Relaxed structures from a DFT study of an adlayer of atomic Ir on Si-terminated IrSi(011) (axes b < a < c)

They can include metastable forms and reference structures, such as a clean host or a free molecule. Learned potentials proposed many of the starting structures, and made any amorphous part.

A slab (Ir68Si48), relaxed in rev-vdW-DF2 with the first 48 atoms held:
116
Lattice="13.176 0 0 -5.5698 11.9409 0 0 0 25" pbc="T T F"
Si 6.923 2.416 6
Si -0.296 2.818 6
Si 2.237 5.401 6
Si 8.194 5.803 6
Si -2.449 8.386 6
Si 3.507 8.788 6
Si 6.04 11.371 6
Si -1.179 11.774 6
Ir 0.398 0.6 6.788
Ir 4.62 2.107 6.788
Ir 8.888 3.585 6.788
Ir -0.066 5.092 6.788
Ir 4.201 6.571 6.788
Ir 8.423 8.078 6.788
Ir -0.485 9.556 6.788
Ir 3.737 11.063 6.788
Ir 6.696 0.194 7.05
Ir 10.963 1.672 7.05
Ir 2.009 3.179 7.05
Ir 6.277 4.657 7.05
Ir -2.677 6.164 7.05
Ir 1.59 7.643 7.05
Ir 5.812 9.15 7.05
Ir -3.096 10.628 7.05
Si 2.703 0.961 7.837
Si 8.66 1.364 7.837
Si 11.193 3.947 7.837
Si 3.973 4.349 7.837
Si 6.506 6.932 7.837
Si -0.713 7.334 7.837
Si 1.82 9.917 7.837
Si 7.777 10.319 7.837
Si 12.434 0.724 8.916
Si 5.215 1.126 8.916
Si 7.747 3.709 8.916
Si 0.528 4.111 8.916
Si 3.061 6.694 8.916
Si 9.018 7.096 8.916
Si -1.625 9.68 8.916
Si 4.331 10.082 8.916
Ir 10.131 0.415 9.704
Ir 1.222 1.894 9.704
Ir 5.444 3.401 9.704
Ir 9.712 4.879 9.704
Ir 0.758 6.386 9.704
Ir 5.025 7.864 9.704
Ir -3.929 9.371 9.704
Ir 0.339 10.849 9.704
Ir 7.105 5.952 9.93
Ir 7.547 1.522 9.96
Ir -1.376 2.981 9.968
Ir 2.848 4.491 9.972
Ir -1.842 7.517 9.987
Ir 2.42 8.954 9.951
Ir 6.653 10.459 9.99
Ir -2.261 11.917 9.954
Si -1.202 5.285 10.687
Si 4.849 5.65 10.716
Si -4.487 11.575 10.722
Si 3.517 2.238 10.777
Si 9.52 2.649 10.756
Si 7.328 8.205 10.816
Si 0.131 8.643 10.753
Si 2.641 11.209 10.783
Si 0.079 1.973 11.817
Si 5.983 2.442 11.839
Si 8.482 4.989 11.801
Si 1.313 5.38 11.777
Si 3.839 7.972 11.787
Si -3.392 8.524 11.834
Si -0.851 10.911 11.8
Si 5.091 11.312 11.792
Ir 6.642 0.175 12.383
Ir 10.954 1.683 12.517
Ir 6.229 4.748 12.523
Ir -2.743 6.157 12.501
Ir 1.516 7.684 12.48
Ir 5.787 9.153 12.512
Ir 2.017 3.154 12.577
Ir 3.507 5.637 12.634
Ir -0.57 4.205 12.675
Ir 7.39 11.68 12.667
Ir 8.225 2.635 12.753
Ir -1.203 8.647 12.772
Ir -3.047 10.839 12.75
Ir 3.145 10.146 12.92
Ir 4.117 1.335 12.972
Ir 7.968 7.467 13.032
Si 10.363 3.873 13.577
Si -0.373 6.454 13.614
Si 1.737 1.04 13.756
Si 4.217 3.544 13.78
Si 8.241 9.662 13.779
Si 8.557 0.555 14.181
Ir 4.118 7.734 14.178
Si 1.28 9.471 14.241
Ir -0.576 10.961 14.236
Ir 5.136 11.397 14.241
Ir 8.377 5.204 14.334
Ir 6.352 1.388 14.645
Si 6.142 6.529 14.566
Ir 1.426 4.505 14.78
Ir -2.782 6.971 14.994
Ir 10.747 1.93 15.14
Ir 6.065 4.094 15.11
Ir 1.698 7.085 15.113
Ir 6.339 8.992 15.062
Ir -2.863 9.612 15.097
Ir -0.132 0.673 15.181
Ir 3.746 5.333 15.331
Ir 8.37 2.795 15.444
Ir -0.601 8.453 15.376
Ir -0.354 3.159 15.773
Ir 10.496 4.479 15.807
Ir -0.565 5.923 15.847
Ir 8.178 10.429 16.006

A slab (Ir68Si48), relaxed in rev-vdW-DF2 with the first 48 atoms held:
116
Lattice="13.176 0 0 -5.5698 11.9409 0 0 0 25" pbc="T T F"
Si 6.923 2.416 6
Si -0.296 2.818 6
Si 2.237 5.401 6
Si 8.194 5.803 6
Si -2.449 8.386 6
Si 3.507 8.788 6
Si 6.04 11.371 6
Si -1.179 11.774 6
Ir 0.398 0.6 6.788
Ir 4.62 2.107 6.788
Ir 8.888 3.585 6.788
Ir -0.066 5.092 6.788
Ir 4.201 6.571 6.788
Ir 8.423 8.078 6.788
Ir -0.485 9.556 6.788
Ir 3.737 11.063 6.788
Ir 6.696 0.194 7.05
Ir 10.963 1.672 7.05
Ir 2.009 3.179 7.05
Ir 6.277 4.657 7.05
Ir -2.677 6.164 7.05
Ir 1.59 7.643 7.05
Ir 5.812 9.15 7.05
Ir -3.096 10.628 7.05
Si 2.703 0.961 7.837
Si 8.66 1.364 7.837
Si 11.193 3.947 7.837
Si 3.973 4.349 7.837
Si 6.506 6.932 7.837
Si -0.713 7.334 7.837
Si 1.82 9.917 7.837
Si 7.777 10.319 7.837
Si 12.434 0.724 8.916
Si 5.215 1.126 8.916
Si 7.747 3.709 8.916
Si 0.528 4.111 8.916
Si 3.061 6.694 8.916
Si 9.018 7.096 8.916
Si -1.625 9.68 8.916
Si 4.331 10.082 8.916
Ir 10.131 0.415 9.704
Ir 1.222 1.894 9.704
Ir 5.444 3.401 9.704
Ir 9.712 4.879 9.704
Ir 0.758 6.386 9.704
Ir 5.025 7.864 9.704
Ir -3.929 9.371 9.704
Ir 0.339 10.849 9.704
Ir 7.104 5.95 9.929
Ir 7.545 1.52 9.958
Ir -1.377 2.979 9.967
Ir 2.847 4.49 9.97
Ir -1.843 7.514 9.986
Ir 2.42 8.952 9.951
Ir 6.651 10.457 9.988
Ir -2.261 11.916 9.953
Si -1.202 5.282 10.687
Si 4.847 5.649 10.714
Si 0.131 8.642 10.749
Si -4.489 11.575 10.719
Si 3.516 2.237 10.773
Si 9.518 2.648 10.754
Si 7.327 8.203 10.813
Si 2.64 11.209 10.778
Si 0.072 1.963 11.815
Si 5.98 2.432 11.837
Si 8.477 4.984 11.798
Si 1.308 5.37 11.776
Si 3.833 7.962 11.787
Si -3.396 8.511 11.832
Si -0.854 10.908 11.799
Si 5.085 11.302 11.791
Ir 6.642 0.167 12.383
Ir 10.946 1.674 12.513
Ir 6.222 4.737 12.518
Ir -2.743 6.15 12.499
Ir 1.509 7.673 12.476
Ir 5.784 9.142 12.506
Ir 2.014 3.141 12.569
Ir 3.503 5.63 12.632
Ir -0.572 4.194 12.675
Ir -3.055 10.827 12.736
Ir 7.383 11.67 12.662
Ir 8.221 2.63 12.751
Ir -1.206 8.644 12.765
Ir 3.14 10.132 12.909
Ir 4.112 1.322 12.965
Ir 7.963 7.454 13.03
Si 10.363 3.863 13.577
Si -0.384 6.449 13.607
Si 1.735 1.027 13.752
Si 4.212 3.532 13.775
Si 8.239 9.651 13.775
Si 8.551 0.549 14.182
Ir 4.114 7.73 14.177
Si 1.283 9.459 14.242
Ir -0.574 10.945 14.233
Ir 5.126 11.385 14.239
Ir 8.373 5.185 14.323
Ir 6.343 1.378 14.645
Si 6.137 6.523 14.562
Ir 1.431 4.495 14.77
Ir -2.789 6.957 14.994
Ir 10.742 1.917 15.138
Ir 6.063 4.081 15.104
Ir 1.697 7.074 15.109
Ir 6.335 8.987 15.057
Ir -2.865 9.601 15.088
Ir -0.137 0.66 15.174
Ir 3.749 5.326 15.326
Ir 8.365 2.78 15.444
Ir -0.606 8.438 15.367
Ir -0.356 3.148 15.754
Ir 10.492 4.467 15.806
Ir -0.566 5.907 15.836
Ir 8.178 10.418 16.003

A slab (Ir68Si48), relaxed in rev-vdW-DF2 with the first 48 atoms held:
116
Lattice="13.176 0 0 -5.5698 11.9409 0 0 0 25" pbc="T T F"
Si 6.923 2.416 6
Si -0.296 2.818 6
Si 2.237 5.401 6
Si 8.194 5.803 6
Si -2.449 8.386 6
Si 3.507 8.788 6
Si 6.04 11.371 6
Si -1.179 11.774 6
Ir 0.398 0.6 6.788
Ir 4.62 2.107 6.788
Ir 8.888 3.585 6.788
Ir -0.066 5.092 6.788
Ir 4.201 6.571 6.788
Ir 8.423 8.078 6.788
Ir -0.485 9.556 6.788
Ir 3.737 11.063 6.788
Ir 6.696 0.194 7.05
Ir 10.963 1.672 7.05
Ir 2.009 3.179 7.05
Ir 6.277 4.657 7.05
Ir -2.677 6.164 7.05
Ir 1.59 7.643 7.05
Ir 5.812 9.15 7.05
Ir -3.096 10.628 7.05
Si 2.703 0.961 7.837
Si 8.66 1.364 7.837
Si 11.193 3.947 7.837
Si 3.973 4.349 7.837
Si 6.506 6.932 7.837
Si -0.713 7.334 7.837
Si 1.82 9.917 7.837
Si 7.777 10.319 7.837
Si 12.434 0.724 8.916
Si 5.215 1.126 8.916
Si 7.747 3.709 8.916
Si 0.528 4.111 8.916
Si 3.061 6.694 8.916
Si 9.018 7.096 8.916
Si -1.625 9.68 8.916
Si 4.331 10.082 8.916
Ir 10.131 0.415 9.704
Ir 1.222 1.894 9.704
Ir 5.444 3.401 9.704
Ir 9.712 4.879 9.704
Ir 0.758 6.386 9.704
Ir 5.025 7.864 9.704
Ir -3.929 9.371 9.704
Ir 0.339 10.849 9.704
Ir 7.543 1.541 9.943
Ir 7.113 5.945 9.943
Ir 6.651 10.44 9.949
Ir -1.371 2.971 9.992
Ir 2.833 4.53 9.966
Ir -1.827 7.509 9.994
Ir 2.414 8.912 10.012
Ir -2.262 11.924 9.98
Si 3.469 2.308 10.638
Si 2.61 11.254 10.621
Si 9.523 2.672 10.743
Si 4.849 5.635 10.717
Si -1.247 5.315 10.776
Si 7.364 8.187 10.789
Si -4.565 11.592 10.755
Si 0.187 8.543 10.883
Si -0.01 1.837 11.819
Si 5.969 2.358 11.765
Si 8.574 5.022 11.796
Si 3.807 7.827 11.817
Si -0.868 10.84 11.764
Si 5.119 11.244 11.769
Si 1.237 5.399 11.862
Si -3.338 8.361 11.856
Ir 6.727 0.153 12.378
Ir 2 3.101 12.447
Ir 5.784 9.009 12.402
Ir 10.777 1.559 12.506
Ir 6.174 4.646 12.523
Ir 3.173 10.023 12.534
Ir -3.216 10.653 12.514
Ir 4.034 1.124 12.602
Ir -0.616 4.009 12.625
Ir 8.151 2.683 12.674
Ir 3.493 5.653 12.675
Ir -2.519 6.189 12.716
Ir -1.164 8.696 12.82
Ir 7.282 11.581 12.752
Ir 1.466 7.577 12.91
Ir 7.975 7.241 12.959
Si 4.278 3.412 13.519
Si 8.951 0.398 13.643
Si 8.312 9.387 13.909
Ir 8.611 4.833 14.144
Si 1.353 10.14 14.074
Si -0.545 6.708 14.227
Ir -0.719 11.071 14.202
Ir 0.309 1.87 14.296
Si 10.829 4.252 14.277
Si 6.187 6.577 14.317
Ir 4.164 7.847 14.302
Si 2.389 0.684 14.473
Ir 5.98 9.81 14.834
Ir 11.049 0.404 15.004
Ir 6.98 0.714 15.039
Ir 6.644 3.296 14.96
Ir 2.147 5.983 15.03
Ir 4.518 1.695 15.123
Ir 2.401 3.385 15.09
Ir 0.052 4.52 15.077
Ir 4.577 5.103 15.14
Ir 9.097 2.328 15.151
Ir -2.944 10.207 15.156
Ir 3.474 10.463 15.169
Ir -5.209 11.338 15.344
Ir 1.697 8.421 15.548
Ir -0.822 8.731 15.51
Ir 11.514 2.763 15.9

A slab (Ir72Si48), relaxed in rev-vdW-DF2 with the first 48 atoms held:
120
Lattice="13.176 0 0 -5.5698 11.9409 0 0 0 25" pbc="T T F"
Si 6.923 2.416 6
Si -0.296 2.818 6
Si 2.237 5.401 6
Si 8.194 5.803 6
Si -2.449 8.386 6
Si 3.507 8.788 6
Si 6.04 11.371 6
Si -1.179 11.774 6
Ir 0.398 0.6 6.788
Ir 4.62 2.107 6.788
Ir 8.888 3.585 6.788
Ir -0.066 5.092 6.788
Ir 4.201 6.571 6.788
Ir 8.423 8.078 6.788
Ir -0.485 9.556 6.788
Ir 3.737 11.063 6.788
Ir 6.696 0.194 7.05
Ir 10.963 1.672 7.05
Ir 2.009 3.179 7.05
Ir 6.277 4.657 7.05
Ir -2.677 6.164 7.05
Ir 1.59 7.643 7.05
Ir 5.812 9.15 7.05
Ir -3.096 10.628 7.05
Si 2.703 0.961 7.837
Si 8.66 1.364 7.837
Si 11.193 3.947 7.837
Si 3.973 4.349 7.837
Si 6.506 6.932 7.837
Si -0.713 7.334 7.837
Si 1.82 9.917 7.837
Si 7.777 10.319 7.837
Si 12.434 0.724 8.916
Si 5.215 1.126 8.916
Si 7.747 3.709 8.916
Si 0.528 4.111 8.916
Si 3.061 6.694 8.916
Si 9.018 7.096 8.916
Si -1.625 9.68 8.916
Si 4.331 10.082 8.916
Ir 10.131 0.415 9.704
Ir 1.222 1.894 9.704
Ir 5.444 3.401 9.704
Ir 9.712 4.879 9.704
Ir 0.758 6.386 9.704
Ir 5.025 7.864 9.704
Ir -3.929 9.371 9.704
Ir 0.339 10.849 9.704
Ir 7.105 5.961 9.928
Ir -2.268 11.931 9.928
Ir 7.522 1.52 9.996
Ir -1.358 2.983 10.012
Ir 2.823 4.482 9.967
Ir -1.851 7.49 9.996
Ir 2.445 8.953 10.012
Ir 6.626 10.453 9.967
Si 9.552 2.627 10.715
Si -1.169 5.274 10.704
Si 4.817 5.638 10.656
Si 0.179 8.598 10.715
Si 2.634 11.244 10.704
Si -4.556 11.608 10.656
Si 3.523 2.243 10.758
Si 7.326 8.214 10.758
Si 0.045 1.949 11.827
Si 5.921 2.312 11.834
Si 8.47 4.933 11.777
Si 1.299 5.367 11.83
Si 3.848 7.919 11.827
Si -3.452 8.283 11.834
Si -0.902 10.903 11.777
Si 5.103 11.337 11.83
Ir 6.178 4.609 12.434
Ir -3.195 10.58 12.434
Ir 6.666 0.063 12.462
Ir 2.083 3.08 12.485
Ir -2.707 6.033 12.462
Ir 5.886 9.05 12.484
Ir 10.908 1.706 12.639
Ir 1.536 7.677 12.64
Ir 8.219 2.669 12.665
Ir -0.555 4.156 12.727
Ir 3.536 5.654 12.655
Ir -1.154 8.639 12.665
Ir 3.248 10.127 12.727
Ir 7.339 11.624 12.655
Ir 4.098 1.097 12.865
Ir 7.901 7.067 12.865
Si 1.722 0.903 13.526
Si 5.525 6.874 13.526
Si 8.86 0.494 13.641
Si 10.27 3.877 13.644
Si -0.513 6.464 13.641
Si 0.897 9.848 13.644
Si 4.097 3.697 14.036
Si 7.9 9.668 14.036
Ir 6.069 2.443 14.37
Ir -3.304 8.414 14.37
Ir -0.454 2.298 14.859
Ir 6.914 5.117 14.879
Ir 3.349 8.268 14.859
Ir -2.459 11.087 14.879
Ir 9.357 5.805 14.951
Ir -0.016 11.776 14.951
Ir 2.112 2.969 15.167
Ir 5.915 8.939 15.167
Ir 10.392 1.314 15.296
Ir 8.522 3.234 15.277
Ir 0.333 4.787 15.318
Ir 2.898 5.475 15.287
Ir 1.019 7.284 15.296
Ir -0.851 9.204 15.277
Ir 4.136 10.758 15.317
Ir 6.701 11.445 15.286
Ir 7.816 0.701 15.727
Ir -1.557 6.672 15.727
Ir 1.342 0.551 15.768
Ir 11.049 3.989 15.824
Ir 5.145 6.521 15.768
Ir 1.677 9.959 15.824

A slab (Ir72Si48), relaxed in rev-vdW-DF2 with the first 48 atoms held:
120
Lattice="13.176 0 0 -5.5698 11.9409 0 0 0 25" pbc="T T F"
Si 6.923 2.416 6
Si -0.296 2.818 6
Si 2.237 5.401 6
Si 8.194 5.803 6
Si -2.449 8.386 6
Si 3.507 8.788 6
Si 6.04 11.371 6
Si -1.179 11.774 6
Ir 0.398 0.6 6.788
Ir 4.62 2.107 6.788
Ir 8.888 3.585 6.788
Ir -0.066 5.092 6.788
Ir 4.201 6.571 6.788
Ir 8.423 8.078 6.788
Ir -0.485 9.556 6.788
Ir 3.737 11.063 6.788
Ir 6.696 0.194 7.05
Ir 10.963 1.672 7.05
Ir 2.009 3.179 7.05
Ir 6.277 4.657 7.05
Ir -2.677 6.164 7.05
Ir 1.59 7.643 7.05
Ir 5.812 9.15 7.05
Ir -3.096 10.628 7.05
Si 2.703 0.961 7.837
Si 8.66 1.364 7.837
Si 11.193 3.947 7.837
Si 3.973 4.349 7.837
Si 6.506 6.932 7.837
Si -0.713 7.334 7.837
Si 1.82 9.917 7.837
Si 7.777 10.319 7.837
Si 12.434 0.724 8.916
Si 5.215 1.126 8.916
Si 7.747 3.709 8.916
Si 0.528 4.111 8.916
Si 3.061 6.694 8.916
Si 9.018 7.096 8.916
Si -1.625 9.68 8.916
Si 4.331 10.082 8.916
Ir 10.131 0.415 9.704
Ir 1.222 1.894 9.704
Ir 5.444 3.401 9.704
Ir 9.712 4.879 9.704
Ir 0.758 6.386 9.704
Ir 5.025 7.864 9.704
Ir -3.929 9.371 9.704
Ir 0.339 10.849 9.704
Ir 3.336 0.002 9.947
Ir 7.513 1.482 9.898
Ir 2.432 8.93 9.916
Ir 11.772 2.965 9.982
Ir 2.857 4.492 9.955
Ir 7.121 5.972 10.029
Ir -1.844 7.487 9.979
Ir 6.643 10.473 9.955
Si 3.556 2.263 10.714
Si -1.186 5.246 10.716
Si 7.307 8.267 10.7
Si 0.133 8.654 10.673
Si 2.567 11.26 10.725
Si -4.526 11.608 10.658
Si 9.439 2.642 10.836
Si 4.822 5.616 10.808
Si 0.006 1.892 11.806
Si 6.112 2.422 11.815
Si 1.331 5.253 11.785
Si -3.395 8.337 11.8
Si -0.7 10.921 11.848
Si 5.034 11.275 11.798
Si 8.547 5.008 11.854
Si 3.854 7.806 11.857
Ir 1.442 7.556 12.336
Ir 5.785 9.088 12.419
Ir -3.128 10.64 12.409
Ir 10.878 1.58 12.522
Ir 2.034 3.036 12.475
Ir 6.888 0.346 12.587
Ir 6.205 4.635 12.566
Ir -2.577 6.167 12.568
Ir 3.091 9.917 12.592
Ir -0.567 4.064 12.733
Ir -1.148 8.68 12.698
Ir 7.36 11.619 12.652
Ir 4.15 1.131 12.761
Ir 7.88 7.242 12.758
Ir 3.489 5.641 12.857
Ir 8.415 2.901 13.009
Si 1.788 0.845 13.631
Si 4.241 3.402 13.643
Si -0.31 6.382 13.581
Si 10.405 4.033 13.702
Si 8.291 9.589 13.69
Ir -0.247 10.767 14.228
Ir 4.358 11.525 14.166
Si 1.585 9.247 14.28
Ir 4.341 7.954 14.358
Ir 8.252 5.272 14.552
Si 7.911 0.678 14.749
Si 6.247 6.718 14.838
Ir 1.625 4.214 14.928
Ir -2.605 9.618 14.926
Ir 6.212 9.811 14.922
Ir 5.679 1.463 14.991
Ir 10.201 2.013 15.041
Ir 1.841 6.969 14.951
Ir 12.255 0.432 15.149
Ir 5.927 4.2 15.177
Ir -2.671 6.874 15.157
Ir -0.481 8.237 15.255
Ir 3.435 0.23 15.397
Ir -0.693 3.102 15.362
Ir 8.216 7.986 15.386
Ir 3.832 5.53 15.527
Ir 1.289 1.582 15.769
Ir 7.946 2.837 15.777
Ir 3.617 2.903 15.842
Ir -0.382 5.695 15.802
Ir -4.655 10.767 15.848
Ir 10.371 4.468 15.983

A slab (Ir72Si48), relaxed in rev-vdW-DF2 with the first 48 atoms held:
120
Lattice="13.176 0 0 -5.5698 11.9409 0 0 0 25" pbc="T T F"
Si 6.923 2.416 6
Si -0.296 2.818 6
Si 2.237 5.401 6
Si 8.194 5.803 6
Si -2.449 8.386 6
Si 3.507 8.788 6
Si 6.04 11.371 6
Si -1.179 11.774 6
Ir 0.398 0.6 6.788
Ir 4.62 2.107 6.788
Ir 8.888 3.585 6.788
Ir -0.066 5.092 6.788
Ir 4.201 6.571 6.788
Ir 8.423 8.078 6.788
Ir -0.485 9.556 6.788
Ir 3.737 11.063 6.788
Ir 6.696 0.194 7.05
Ir 10.963 1.672 7.05
Ir 2.009 3.179 7.05
Ir 6.277 4.657 7.05
Ir -2.677 6.164 7.05
Ir 1.59 7.643 7.05
Ir 5.812 9.15 7.05
Ir -3.096 10.628 7.05
Si 2.703 0.961 7.837
Si 8.66 1.364 7.837
Si 11.193 3.947 7.837
Si 3.973 4.349 7.837
Si 6.506 6.932 7.837
Si -0.713 7.334 7.837
Si 1.82 9.917 7.837
Si 7.777 10.319 7.837
Si 12.434 0.724 8.916
Si 5.215 1.126 8.916
Si 7.747 3.709 8.916
Si 0.528 4.111 8.916
Si 3.061 6.694 8.916
Si 9.018 7.096 8.916
Si -1.625 9.68 8.916
Si 4.331 10.082 8.916
Ir 10.131 0.415 9.704
Ir 1.222 1.894 9.704
Ir 5.444 3.401 9.704
Ir 9.712 4.879 9.704
Ir 0.758 6.386 9.704
Ir 5.025 7.864 9.704
Ir -3.929 9.371 9.704
Ir 0.339 10.849 9.704
Ir 7.516 1.481 9.91
Ir 2.435 8.935 9.925
Ir 6.634 10.47 9.939
Ir -2.235 11.939 9.943
Ir 11.773 2.962 9.983
Ir 2.845 4.486 10.007
Ir 7.123 5.965 10.011
Ir -1.843 7.48 9.98
Si -4.538 11.609 10.617
Si 3.546 2.265 10.713
Si -1.184 5.253 10.717
Si 7.294 8.265 10.676
Si 0.145 8.639 10.694
Si 2.572 11.25 10.733
Si 9.454 2.632 10.839
Si 4.837 5.627 10.788
Si 0.012 1.902 11.788
Si 6.113 2.415 11.815
Si 8.551 4.98 11.837
Si 1.328 5.258 11.823
Si -3.404 8.26 11.78
Si -0.739 10.904 11.823
Si 5.02 11.304 11.788
Si 3.843 7.815 11.883
Ir -3.165 10.564 12.334
Ir 1.456 7.583 12.391
Ir 5.789 9.098 12.414
Ir 6.213 4.629 12.539
Ir 6.844 0.322 12.584
Ir 10.916 1.618 12.569
Ir 2.02 2.976 12.564
Ir -2.591 6.136 12.608
Ir 3.132 9.977 12.636
Ir 7.331 11.603 12.598
Ir 4.14 1.133 12.73
Ir -0.582 4.072 12.707
Ir 7.855 7.22 12.716
Ir -1.162 8.659 12.701
Ir 3.504 5.588 12.804
Ir 8.42 2.869 12.999
Si 1.81 0.601 13.58
Si 8.185 9.549 13.613
Si 4.253 3.375 13.697
Si -0.308 6.42 13.678
Si 10.417 3.991 13.75
Si 1.455 9.428 14.183
Ir -0.406 10.833 14.21
Ir 4.462 11.602 14.171
Ir 4.361 7.942 14.369
Ir 8.277 5.265 14.483
Ir 1.409 4.763 14.603
Si 7.975 0.76 14.683
Si 6.243 6.682 14.814
Ir -2.679 9.638 14.877
Ir 6.136 9.86 14.933
Ir 5.695 1.401 14.999
Ir 12.573 0.666 15.068
Ir 10.278 2.022 15.148
Ir -2.707 6.928 15.148
Ir 1.875 7.271 15.091
Ir 1.532 2.257 15.166
Ir 5.918 4.272 15.169
Ir -0.531 8.32 15.293
Ir -0.719 3.271 15.371
Ir 8.161 8.011 15.35
Ir 3.216 0.254 15.461
Ir 3.702 5.517 15.491
Ir 7.954 2.889 15.755
Ir -4.699 10.702 15.826
Ir 3.822 2.905 15.968
Ir 10.26 4.523 16.036
Ir -0.55 5.831 15.984

A slab (Ir72Si48), relaxed in rev-vdW-DF2 with the first 48 atoms held:
120
Lattice="13.176 0 0 -5.5698 11.9409 0 0 0 25" pbc="T T F"
Si 6.923 2.416 6
Si -0.296 2.818 6
Si 2.237 5.401 6
Si 8.194 5.803 6
Si -2.449 8.386 6
Si 3.507 8.788 6
Si 6.04 11.371 6
Si -1.179 11.774 6
Ir 0.398 0.6 6.788
Ir 4.62 2.107 6.788
Ir 8.888 3.585 6.788
Ir -0.066 5.092 6.788
Ir 4.201 6.571 6.788
Ir 8.423 8.078 6.788
Ir -0.485 9.556 6.788
Ir 3.737 11.063 6.788
Ir 6.696 0.194 7.05
Ir 10.963 1.672 7.05
Ir 2.009 3.179 7.05
Ir 6.277 4.657 7.05
Ir -2.677 6.164 7.05
Ir 1.59 7.643 7.05
Ir 5.812 9.15 7.05
Ir -3.096 10.628 7.05
Si 2.703 0.961 7.837
Si 8.66 1.364 7.837
Si 11.193 3.947 7.837
Si 3.973 4.349 7.837
Si 6.506 6.932 7.837
Si -0.713 7.334 7.837
Si 1.82 9.917 7.837
Si 7.777 10.319 7.837
Si 12.434 0.724 8.916
Si 5.215 1.126 8.916
Si 7.747 3.709 8.916
Si 0.528 4.111 8.916
Si 3.061 6.694 8.916
Si 9.018 7.096 8.916
Si -1.625 9.68 8.916
Si 4.331 10.082 8.916
Ir 10.131 0.415 9.704
Ir 1.222 1.894 9.704
Ir 5.444 3.401 9.704
Ir 9.712 4.879 9.704
Ir 0.758 6.386 9.704
Ir 5.025 7.864 9.704
Ir -3.929 9.371 9.704
Ir 0.339 10.849 9.704
Ir 7.113 5.959 9.893
Ir 7.516 1.505 10.006
Ir -1.36 2.976 10.001
Ir 2.82 4.493 9.966
Ir -1.853 7.51 9.993
Ir 2.447 8.959 10.006
Ir 6.653 10.455 9.985
Ir -2.256 11.929 10.001
Si 4.82 5.65 10.616
Si 3.474 2.281 10.725
Si 9.521 2.647 10.698
Si -1.196 5.287 10.663
Si 0.169 8.622 10.704
Si 2.606 11.247 10.748
Si 7.351 8.189 10.763
Si -4.482 11.539 10.822
Si 0.023 1.865 11.797
Si 5.954 2.294 11.829
Si 8.489 4.941 11.797
Si 1.273 5.352 11.81
Si 3.849 7.919 11.826
Si -3.452 8.386 11.846
Si -0.859 10.914 11.834
Si 5.124 11.272 11.787
Ir 6.172 4.648 12.368
Ir -2.708 6.065 12.448
Ir 10.855 1.668 12.536
Ir 1.978 3.106 12.504
Ir 5.883 8.982 12.456
Ir 6.687 0.084 12.611
Ir 3.502 5.656 12.617
Ir 1.509 7.665 12.585
Ir 4.038 1.145 12.73
Ir 8.198 2.667 12.685
Ir -0.596 4.155 12.657
Ir -1.167 8.667 12.667
Ir 3.274 10.113 12.746
Ir 7.279 11.595 12.709
Ir -3.158 10.672 12.79
Ir 7.926 7.085 12.937
Si 4.258 3.509 13.509
Si 5.564 6.772 13.505
Si 10.341 3.848 13.624
Si -0.505 6.484 13.626
Si 8.965 0.504 13.662
Si 0.986 9.784 13.684
Si 8.126 9.647 14.116
Si 2.044 0.658 14.235
Ir 0.024 1.908 14.273
Ir -3.189 8.216 14.363
Ir 6.407 2.205 14.788
Ir 3.422 8.184 14.818
Ir 6.957 4.917 14.874
Ir 9.425 5.682 14.956
Ir 2.237 3.149 15.125
Ir 0.265 4.743 15.149
Ir 6.062 8.83 15.06
Ir 10.725 1.318 15.191
Ir 2.819 5.601 15.225
Ir -0.849 9.244 15.164
Ir 0.159 11.618 15.172
Ir 8.74 3.141 15.304
Ir 4.318 10.704 15.251
Ir 6.809 11.313 15.27
Ir 0.966 7.317 15.375
Ir 3.942 1.291 15.518
Ir 5.169 6.497 15.75
Ir -1.553 6.732 15.748
Ir 8.073 0.536 15.811
Ir 4.688 3.846 15.751
Ir 11.221 3.819 15.802
Ir 1.875 9.862 15.872
